Relaxed crystal structures

W2Mo9MnC6 (Cm), relaxed in r2SCAN:
{"group": "Cm", "cell": {"a": 5.2, "b": 9.014, "c": 9.489, "beta": 89.96}, "sites": [["Mn", "2a", 0.3381, 0, 0.1223], ["Mo", "4b", 0.8292, 0.1681, 0.124], ["Mo", "2a", 0.6683, 0, 0.3724], ["Mo", "4b", 0.1752, 0.1715, 0.3798], ["Mo", "2a", 0.3324, 0, 0.6252], ["W", "4b", 0.8375, 0.1675, 0.623], ["Mo", "2a", 0.6809, 0, 0.8678], ["Mo", "4b", 0.1686, 0.1667, 0.879], ["C", "2a", 0.0073, 0, 0.0048], ["C", "4b", 0.4968, 0.1668, 0.2477], ["C", "2a", 0.0022, 0, 0.4959], ["C", "4b", 0.5021, 0.1683, 0.7511]]}
